Relaxed structures: Fm-3m Mg2Sn(111) on P-3m1 HfS2(0001)

4 cells of Mg2Sn(111) on 7 of HfS2(0001), with [1-10] along [5-4-10]; the film is strained by +0.8% and +0.8% in the plane and −0.2% along its normal. The learned potential PET-MAD placed the film on the substrate, for up to three pairs of terminations. DFT then relaxed up to 6 Å on each side of the interface, with the rest of the substrate held and the rest of the film rigid, and the same atoms of each slab alone.

The interface (28 Hf, 48 Mg, 56 S and 24 Sn atoms), relaxed in r2SCAN+rVV10:
156
Lattice="-1.8149 9.4306 0 -7.2596 -6.287 0 0 0 57.6" pbc="T T F"
S -7.261 -2.104 6.819
S -3.632 -2.104 6.819
S -5.446 1.04 6.819
S -1.817 1.04 6.819
S -7.261 4.183 6.819
S -3.631 4.183 6.819
S -1.817 7.327 6.819
Hf -5.45 -3.157 8.255
Hf -7.265 -0.014 8.255
Hf -3.635 -0.014 8.255
Hf -5.45 3.13 8.255
Hf -1.82 3.13 8.255
Hf -3.635 6.273 8.255
Hf -1.82 9.417 8.255
S -7.263 -4.199 9.69
S -5.448 -1.055 9.69
S -1.818 -1.055 9.69
S -7.263 2.088 9.69
S -3.633 2.088 9.69
S -5.448 5.232 9.69
S -1.818 5.232 9.69
S -7.26 -2.096 12.701
S -3.63 -2.096 12.701
S -5.445 1.048 12.701
S -1.815 1.048 12.701
S -7.26 4.191 12.701
S -3.63 4.191 12.701
S -1.815 7.335 12.701
Hf -5.445 -3.143 14.137
Hf -7.26 0 14.137
Hf -3.63 0 14.137
Hf 0 0 14.137
Hf -5.445 3.143 14.137
Hf -1.815 3.144 14.137
Hf -3.63 6.287 14.137
S -7.26 -4.191 15.572
S -5.445 -1.048 15.572
S -1.815 -1.048 15.572
S -7.26 2.096 15.572
S -3.63 2.096 15.572
S -5.445 5.239 15.572
S -1.815 5.239 15.572
S -7.26 -2.096 18.586
S -3.63 -2.096 18.586
S -5.445 1.048 18.586
S -1.815 1.048 18.586
S -7.26 4.191 18.586
S -3.63 4.191 18.586
S -1.815 7.335 18.586
Hf -5.445 -3.143 20.022
Hf -7.26 0 20.022
Hf -3.63 0 20.022
Hf 0 0 20.022
Hf -5.445 3.143 20.022
Hf -1.815 3.144 20.022
Hf -3.63 6.287 20.022
S -7.26 -4.191 21.458
S -5.445 -1.048 21.458
S -1.815 -1.048 21.458
S -7.26 2.096 21.458
S -3.63 2.096 21.458
S -5.445 5.239 21.458
S -1.815 5.239 21.458
S -3.645 -2.079 24.418
S -7.241 -2.047 24.412
S -5.415 1.041 24.411
S -1.79 1.059 24.392
S -7.263 4.215 24.396
S -3.622 4.217 24.351
S -1.803 7.367 24.397
Hf -5.447 -3.149 25.836
Hf -7.259 0.039 25.835
Hf -3.585 0.015 25.832
Hf -5.421 3.148 25.78
Hf -9.056 3.154 25.825
Hf -1.811 3.167 25.779
Hf -3.626 6.287 25.787
S -7.285 -4.167 27.333
S -1.782 -1.073 27.336
S -5.427 -1.031 27.318
S -7.216 2.134 27.334
S -3.577 2.117 27.284
S -5.444 5.21 27.294
S -1.824 5.278 27.298
Mg -1.649 2.181 29.519
Mg -6.248 3.747 29.5
Mg -2.628 6.928 29.49
Mg -5.328 -0.965 29.825
Sn -8.068 -1.534 30.679
Sn -4.441 1.664 30.672
Sn -8.96 3.197 30.659
Sn -5.305 6.351 30.683
Mg -6.226 -3.652 31.594
Mg -2.599 -0.452 31.593
Mg -7.189 1.093 31.593
Mg -3.522 4.242 31.596
Mg -8.954 3.218 33.547
Mg -8.05 -1.503 33.559
Mg -4.424 1.652 33.557
Mg -5.319 6.368 33.56
Sn -6.237 -3.604 34.58
Sn -2.607 -0.46 34.58
Sn -7.144 1.111 34.58
Sn -3.515 4.255 34.58
Mg -5.331 -0.984 35.545
Mg -1.701 2.159 35.545
Mg -6.239 3.731 35.545
Mg -2.609 6.875 35.545
Mg -6.237 -3.603 37.495
Mg -2.608 -0.459 37.495
Mg -7.145 1.113 37.495
Mg -3.515 4.256 37.495
Sn -5.33 -0.984 38.46
Sn -1.7 2.159 38.46
Sn -6.237 3.731 38.46
Sn -2.607 6.875 38.46
Mg -8.054 -1.508 39.425
Mg -4.424 1.636 39.425
Mg -8.961 3.207 39.425
Mg -5.331 6.351 39.425
Mg -5.33 -0.983 41.375
Mg -1.7 2.16 41.375
Mg -6.237 3.732 41.375
Mg -2.608 6.876 41.375
Sn -8.052 -1.508 42.341
Sn -4.422 1.635 42.341
Sn -8.959 3.207 42.341
Sn -5.33 6.351 42.341
Mg -6.239 -3.604 43.305
Mg -2.609 -0.46 43.305
Mg -7.146 1.112 43.305
Mg -3.516 4.255 43.305
Mg -8.052 -1.507 45.255
Mg -4.423 1.637 45.255
Mg -8.96 3.208 45.255
Mg -5.33 6.352 45.255
Sn -6.237 -3.604 46.221
Sn -2.607 -0.46 46.221
Sn -7.144 1.111 46.221
Sn -3.515 4.255 46.221
Mg -5.329 -0.985 47.219
Mg -1.699 2.158 47.219
Mg -6.236 3.73 47.219
Mg -2.606 6.874 47.219
Mg -6.236 -3.605 49.108
Mg -2.606 -0.461 49.108
Mg -7.143 1.11 49.108
Mg -3.514 4.254 49.108
Sn -5.331 -0.987 50.192
Sn -1.701 2.156 50.192
Sn -6.239 3.728 50.192
Sn -2.609 6.871 50.192
Mg -8.052 -1.51 50.82
Mg -4.423 1.634 50.82
Mg -8.96 3.206 50.82
Mg -5.33 6.349 50.82

The strained slab of Fm-3m Mg2Sn(111) alone (48 Mg and 24 Sn atoms), relaxed in r2SCAN+rVV10:
72
Lattice="-1.8149 9.4306 0 -7.2596 -6.287 0 0 0 34.56" pbc="T T F"
Mg -5.33 -0.969 6.863
Mg -1.699 2.175 6.863
Mg -6.237 3.745 6.863
Mg -2.608 6.89 6.863
Sn -8.053 -1.494 7.491
Sn -4.423 1.649 7.491
Sn -8.96 3.221 7.491
Sn -5.33 6.365 7.491
Mg -6.234 -3.591 8.57
Mg -2.604 -0.447 8.57
Mg -7.141 1.125 8.57
Mg -3.511 4.268 8.571
Mg -8.043 -1.492 10.456
Mg -4.413 1.652 10.456
Mg -8.95 3.224 10.457
Mg -5.32 6.367 10.457
Sn -6.231 -3.587 11.458
Sn -2.601 -0.444 11.458
Sn -7.138 1.128 11.458
Sn -3.508 4.272 11.458
Mg -5.325 -0.967 12.422
Mg -1.695 2.176 12.422
Mg -6.233 3.748 12.422
Mg -2.603 6.891 12.422
Mg -6.231 -3.586 14.372
Mg -2.601 -0.443 14.372
Mg -7.139 1.129 14.372
Mg -3.509 4.273 14.372
Sn -5.323 -0.968 15.338
Sn -1.694 2.176 15.338
Sn -6.231 3.748 15.338
Sn -2.601 6.891 15.338
Mg -8.047 -1.491 16.303
Mg -4.418 1.652 16.303
Mg -8.955 3.224 16.303
Mg -5.325 6.368 16.303
Mg -5.324 -0.966 18.253
Mg -1.694 2.177 18.253
Mg -6.231 3.749 18.253
Mg -2.601 6.892 18.253
Sn -8.046 -1.491 19.218
Sn -4.416 1.652 19.218
Sn -8.953 3.224 19.218
Sn -5.323 6.367 19.218
Mg -6.233 -3.587 20.183
Mg -2.603 -0.443 20.183
Mg -7.14 1.128 20.183
Mg -3.51 4.272 20.183
Mg -8.046 -1.49 22.133
Mg -4.416 1.653 22.133
Mg -8.954 3.225 22.133
Mg -5.324 6.369 22.133
Sn -6.231 -3.587 23.099
Sn -2.601 -0.444 23.099
Sn -7.138 1.128 23.099
Sn -3.508 4.272 23.099
Mg -5.322 -0.968 24.097
Mg -1.693 2.175 24.097
Mg -6.23 3.747 24.097
Mg -2.6 6.89 24.097
Mg -6.23 -3.588 25.986
Mg -2.6 -0.445 25.986
Mg -7.137 1.127 25.986
Mg -3.507 4.271 25.986
Sn -5.325 -0.971 27.07
Sn -1.695 2.173 27.07
Sn -6.232 3.744 27.07
Sn -2.603 6.888 27.07
Mg -8.046 -1.493 27.697
Mg -4.416 1.651 27.697
Mg -8.954 3.222 27.697
Mg -5.324 6.366 27.697
